Relaxed structures: P63/mmc Ru(0001) on P21/c HfO2(10-1)

12 cells of Ru(0001) on 2 of HfO2(10-1), with [11-20] along [010]; the film is strained by −4.2% and −4.4% in the plane and +2.1% along its normal. The learned potential PET-MAD placed the film on the substrate, for up to three pairs of terminations. DFT then relaxed up to 6 Å on each side of the interface, with the rest of the substrate held and the rest of the film rigid, and the same atoms of each slab alone.

The interface (Hf40O80Ru72), relaxed in r2SCAN+rVV10:
192
Lattice="5.1704 0 0 0 13.4022 0 0 0 46.08" pbc="T T F"
O 4.761 5.865 6.895
O 4.761 12.566 6.895
Hf 4.998 0.942 7.832
O 3.947 2.889 7.803
Hf 4.998 7.643 7.832
O 3.947 9.59 7.803
O 1.231 2.549 8.016
O 1.231 9.25 8.016
Hf 0.091 4.399 8.211
Hf 0.091 11.1 8.211
O 0.968 6.367 8.854
O 0.968 13.069 8.854
O 3.497 0.722 9.062
O 3.497 7.423 9.062
Hf 2.743 2.687 9.502
Hf 2.743 9.388 9.502
O 3.851 4.677 9.705
O 3.851 11.378 9.705
O 1.332 4.205 10.043
O 1.332 10.906 10.043
Hf 2.378 6.146 10.255
Hf 2.378 12.847 10.255
O 1.713 1.393 10.783
O 1.713 8.094 10.783
O 4.292 2.514 10.976
O 4.292 9.215 10.976
Hf 4.954 4.398 11.62
Hf 4.954 11.099 11.62
O 3.93 6.389 11.772
O 3.93 13.091 11.772
O 1.254 5.922 12.041
O 1.254 12.623 12.041
Hf 0.209 1.22 12.148
Hf 0.209 7.921 12.148
O 0.848 3.136 12.812
O 0.848 9.838 12.812
O 3.433 4.235 12.974
O 3.433 10.936 12.974
Hf 2.799 6.173 13.609
Hf 2.799 12.874 13.609
O 3.837 1.446 13.749
O 3.837 8.147 13.749
O 1.334 0.967 14.011
O 1.334 7.668 14.011
Hf 2.371 2.941 14.152
Hf 2.371 9.642 14.152
O 1.737 4.879 14.786
O 1.737 11.58 14.786
O 4.323 5.977 14.949
O 4.323 12.678 14.949
Hf 4.956 1.214 15.583
Hf 4.956 7.915 15.583
O 3.919 3.188 15.723
O 3.919 9.889 15.723
O 1.252 2.709 15.986
O 1.252 9.41 15.986
Hf 0.214 4.683 16.126
Hf 0.214 11.384 16.126
O 0.848 6.621 16.761
O 0.848 13.322 16.761
O 3.433 1.018 16.923
O 3.433 7.72 16.923
Hf 2.799 2.956 17.558
Hf 2.799 9.657 17.558
O 3.837 4.93 17.698
O 3.837 11.631 17.698
O 1.334 4.452 17.96
O 1.334 11.153 17.96
Hf 2.371 6.426 18.101
Hf 2.371 13.127 18.101
O 1.737 1.662 18.735
O 1.737 8.363 18.735
O 4.323 2.761 18.898
O 4.323 9.462 18.898
Hf 4.956 4.698 19.532
Hf 4.956 11.399 19.532
O 3.919 6.673 19.672
O 3.919 13.374 19.672
O 1.252 6.194 19.935
O 1.252 12.895 19.935
Hf 0.214 1.467 20.075
Hf 0.214 8.168 20.075
O 0.848 3.404 20.709
O 0.848 10.105 20.709
O 3.433 4.503 20.872
O 3.433 11.204 20.872
Hf 2.783 6.436 21.521
Hf 2.795 13.126 21.526
O 3.844 1.692 21.656
O 3.834 8.417 21.652
O 1.337 1.232 21.905
O 1.327 7.949 21.926
Hf 2.375 3.214 22.035
Hf 2.367 9.924 22.054
O 1.699 5.134 22.668
O 1.704 11.818 22.666
O 4.255 6.28 22.92
O 4.256 12.954 22.955
Hf 4.972 1.47 23.488
Hf 4.955 8.192 23.494
O 3.924 3.41 23.601
O 3.942 10.13 23.63
O 1.286 2.962 23.89
O 1.297 9.675 23.98
Hf 0.172 4.948 24.08
Hf 0.228 11.659 24.135
O 0.981 0.173 24.562
O 0.912 6.911 24.605
O 3.583 8.039 25.022
O 3.664 1.359 25.056
Hf 2.706 3.257 25.419
O 3.763 5.109 25.504
Hf 2.804 9.991 25.467
O 3.881 11.806 25.585
O 1.286 4.721 25.816
Hf 2.407 6.574 25.878
O 1.416 11.443 25.916
Hf 2.458 13.349 25.911
O 1.597 1.893 26.472
O 1.814 8.604 26.778
Ru 1.822 2.502 28.392
Ru 0.542 4.774 28.377
Ru 0.518 9.217 28.437
Ru 3.103 9.23 28.365
Ru 1.774 11.487 28.351
Ru 4.367 11.466 28.405
Ru 0.508 0.303 28.49
Ru 3.129 0.305 28.541
Ru 4.399 2.538 28.488
Ru 3.137 4.754 28.456
Ru 1.808 7.009 28.505
Ru 4.402 6.981 28.461
Ru 1.819 5.511 30.54
Ru 4.412 5.516 30.524
Ru 4.395 9.984 30.53
Ru 0.511 12.209 30.524
Ru 3.099 12.193 30.53
Ru 1.814 1.043 30.614
Ru 4.403 1.046 30.648
Ru 0.536 3.279 30.552
Ru 3.118 3.276 30.567
Ru 3.121 7.743 30.618
Ru 0.505 7.754 30.617
Ru 1.811 9.973 30.555
Ru 0.525 0.289 32.747
Ru 3.104 0.292 32.749
Ru 1.817 2.539 32.745
Ru 0.523 4.765 32.724
Ru 3.112 4.768 32.73
Ru 1.814 6.998 32.738
Ru 4.401 6.996 32.742
Ru 0.519 9.243 32.746
Ru 3.108 9.243 32.726
Ru 1.809 11.469 32.709
Ru 4.405 2.542 32.751
Ru 4.399 11.468 32.75
Ru 1.815 1.037 34.938
Ru 4.4 1.037 34.938
Ru 0.522 3.271 34.938
Ru 3.108 3.271 34.938
Ru 1.815 5.505 34.938
Ru 4.4 5.505 34.938
Ru 0.522 7.739 34.938
Ru 3.108 7.739 34.938
Ru 1.815 9.972 34.938
Ru 4.4 9.972 34.938
Ru 0.522 12.206 34.938
Ru 3.108 12.206 34.938
Ru 0.524 0.295 37.118
Ru 3.109 0.295 37.118
Ru 1.816 2.529 37.118
Ru 4.401 2.529 37.118
Ru 0.524 4.763 37.118
Ru 3.109 4.763 37.118
Ru 1.816 6.996 37.118
Ru 4.401 6.996 37.118
Ru 0.524 9.23 37.118
Ru 3.109 9.23 37.118
Ru 1.816 11.464 37.118
Ru 4.401 11.464 37.118
Ru 1.817 1.037 39.236
Ru 4.402 1.037 39.236
Ru 0.524 3.27 39.236
Ru 3.109 3.27 39.236
Ru 1.817 5.504 39.236
Ru 4.402 5.504 39.236
Ru 0.524 7.738 39.236
Ru 3.109 7.738 39.236
Ru 1.817 9.972 39.236
Ru 4.402 9.972 39.236
Ru 0.524 12.205 39.236
Ru 3.109 12.205 39.236

The strained slab of P63/mmc Ru(0001) alone (Ru72), relaxed in r2SCAN+rVV10:
72
Lattice="5.1704 0 0 0 13.4022 0 0 0 24" pbc="T T F"
Ru 0.503 0.29 6.603
Ru 3.088 0.29 6.603
Ru 1.796 2.523 6.603
Ru 4.381 2.523 6.603
Ru 0.503 4.757 6.603
Ru 3.088 4.757 6.603
Ru 1.796 6.991 6.603
Ru 4.381 6.991 6.603
Ru 0.503 9.225 6.603
Ru 3.088 9.225 6.603
Ru 1.796 11.458 6.603
Ru 4.381 11.458 6.603
Ru 1.796 1.028 8.718
Ru 4.381 1.028 8.718
Ru 0.503 3.262 8.718
Ru 3.088 3.262 8.718
Ru 1.796 5.496 8.718
Ru 4.381 5.496 8.718
Ru 0.503 7.73 8.718
Ru 3.088 7.73 8.718
Ru 1.796 9.963 8.718
Ru 4.381 9.963 8.718
Ru 0.503 12.197 8.718
Ru 3.088 12.197 8.718
Ru 0.503 0.286 10.88
Ru 3.088 0.286 10.88
Ru 1.796 2.52 10.88
Ru 4.381 2.52 10.88
Ru 0.503 4.754 10.88
Ru 3.088 4.754 10.88
Ru 1.796 6.987 10.88
Ru 4.381 6.987 10.88
Ru 0.503 9.221 10.88
Ru 3.088 9.221 10.88
Ru 1.796 11.455 10.88
Ru 4.381 11.455 10.88
Ru 1.796 1.026 13.083
Ru 4.381 1.026 13.083
Ru 0.503 3.26 13.083
Ru 3.088 3.26 13.083
Ru 1.796 5.494 13.083
Ru 4.381 5.494 13.083
Ru 0.503 7.728 13.083
Ru 3.088 7.728 13.083
Ru 1.796 9.961 13.083
Ru 4.381 9.961 13.083
Ru 0.503 12.195 13.083
Ru 3.088 12.195 13.083
Ru 0.504 0.284 15.262
Ru 3.089 0.284 15.262
Ru 1.797 2.518 15.262
Ru 4.382 2.518 15.262
Ru 0.504 4.752 15.262
Ru 3.089 4.752 15.262
Ru 1.797 6.986 15.262
Ru 4.382 6.986 15.262
Ru 0.504 9.219 15.262
Ru 3.089 9.219 15.262
Ru 1.797 11.453 15.262
Ru 4.382 11.453 15.262
Ru 1.797 1.026 17.38
Ru 4.382 1.026 17.38
Ru 0.504 3.26 17.38
Ru 3.09 3.26 17.38
Ru 1.797 5.493 17.38
Ru 4.382 5.493 17.38
Ru 0.504 7.727 17.38
Ru 3.09 7.727 17.38
Ru 1.797 9.961 17.38
Ru 4.382 9.961 17.38
Ru 0.504 12.194 17.38
Ru 3.09 12.194 17.38
